Relaxed surfaces of MnSe (P63mc)

Miller indices refer to the conventional cell with roughly a = 4.1 Å, c = 6.7 Å. A slab's termination, or an adsorbate's site, needn't be the most stable one. Unless it was free, the lattice is the bulk crystal's, which may come from another functional.

A (10-10) slab (8 Mn and 8 Se atoms), relaxed in r2SCAN:
16
Lattice="4.155 0 0 0 6.7692 0 0 0 26.1395" pbc="T T F"
Se 0 2.69 6.978
Mn 0 0.503 7.965
Mn 2.077 3.315 8.226
Se 2.077 5.914 8.335
Se 2.077 2.463 10.66
Mn 2.077 6.694 10.738
Mn 0 3.298 11.848
Se 0 5.837 11.907
Se 0 2.453 14.233
Mn 0 6.682 14.291
Mn 2.077 3.309 15.401
Se 2.077 5.847 15.479
Se 2.077 2.53 17.805
Mn 2.077 6.7 17.913
Mn 0 3.888 18.174
Se 0 6.074 19.161

A (11-20) slab (12 Mn and 12 Se atoms), relaxed in r2SCAN:
24
Lattice="6.7692 0 0 0 7.1159 0 0 0 24.6674" pbc="T T F"
Se 6.013 2.265 6.997
Se 2.629 4.851 6.997
Mn 3.736 2.789 7.754
Mn 0.352 4.327 7.754
Mn 6.708 1.206 9.127
Mn 3.324 5.91 9.127
Se 2.493 1.191 9.25
Se 5.877 5.925 9.25
Se 5.858 2.379 11.243
Se 2.473 4.737 11.243
Mn 3.317 2.348 11.356
Mn 6.702 4.768 11.356
Mn 6.702 1.21 13.312
Mn 3.317 5.906 13.312
Se 2.473 1.179 13.426
Se 5.858 5.937 13.426
Se 5.877 2.367 15.418
Se 2.493 4.749 15.418
Mn 3.324 2.352 15.542
Mn 6.709 4.764 15.542
Mn 0.352 0.769 16.914
Mn 3.737 6.347 16.914
Se 2.629 1.293 17.671
Se 6.014 5.823 17.671

A (0001) slab (8 Mn and 8 Se atoms), relaxed in r2SCAN with the first 8 atoms held:
16
Lattice="4.155 0 0 0 7.1159 0 0 0 25.2839" pbc="T T F"
Se 0 2.372 10.525
Se 2.077 5.93 10.525
Mn 2.077 1.194 11.375
Mn 0 4.752 11.375
Se 2.077 1.186 13.909
Se 0 4.744 13.909
Mn 0 2.364 14.759
Mn 2.077 5.922 14.759
Se 2.077 1.203 7.197
Se 0 4.761 7.197
Mn 0 2.383 7.869
Mn 2.077 5.941 7.869
Mn 2.077 1.225 16.572
Mn 0 4.783 16.572
Se 0 2.391 17.309
Se 2.077 5.949 17.309

A (21-30) slab (16 Mn and 16 Se atoms), relaxed in r2SCAN:
32
Lattice="6.7692 0 0 0 10.9404 0 0 0 24.2015" pbc="T T F"
Se 5.986 9.427 6.999
Se 2.561 6.827 7.515
Mn 3.713 8.978 7.8
Mn 0.33 7.591 8.164
Se 5.998 2.368 8.291
Mn 6.657 0.041 8.852
Se 2.469 10.818 8.992
Mn 3.738 2.022 9.096
Mn 3.318 6.172 9.804
Se 5.876 6.163 9.84
Mn 6.73 3.775 10.211
Se 2.507 3.811 10.307
Se 5.855 10.07 11.137
Mn 3.309 10.031 11.27
Mn 6.704 7.715 11.64
Se 2.478 7.683 11.69
Se 5.863 3.047 12.511
Mn 3.319 3.014 12.562
Mn 6.693 0.698 12.931
Se 2.471 0.66 13.064
Se 5.891 6.918 13.895
Mn 3.345 6.954 13.99
Se 2.491 4.566 14.362
Mn 6.702 4.557 14.397
Mn 0.353 8.707 15.106
Se 5.853 10.851 15.21
Mn 3.272 10.688 15.35
Se 2.613 8.362 15.911
Mn 3.715 3.138 16.037
Mn 0.328 1.751 16.401
Se 5.945 3.902 16.686
Se 2.602 1.302 17.203
